Relaxed crystal structures

TlCoO2 (R32), relaxed in r2SCAN:
{"group": "R32", "cell": {"a": 5.454, "c": 14.421}, "sites": [["Tl", "6c", 0, 0, 0.3779], ["Co", "6c", 0, 0, 0.1265], ["O", "3a", 0, 0, 0], ["O", "9e", 0.3556, 0, 0.5]]}

TlFeO2 (R32), relaxed in HSE06:
{"group": "R32", "cell": {"a": 5.55, "c": 14.671}, "sites": [["Tl", "6c", 0, 0, 0.3801], ["Fe", "6c", 0, 0, 0.1259], ["O", "3a", 0, 0, 0], ["O", "9e", 0.3602, 0, 0.5]]}
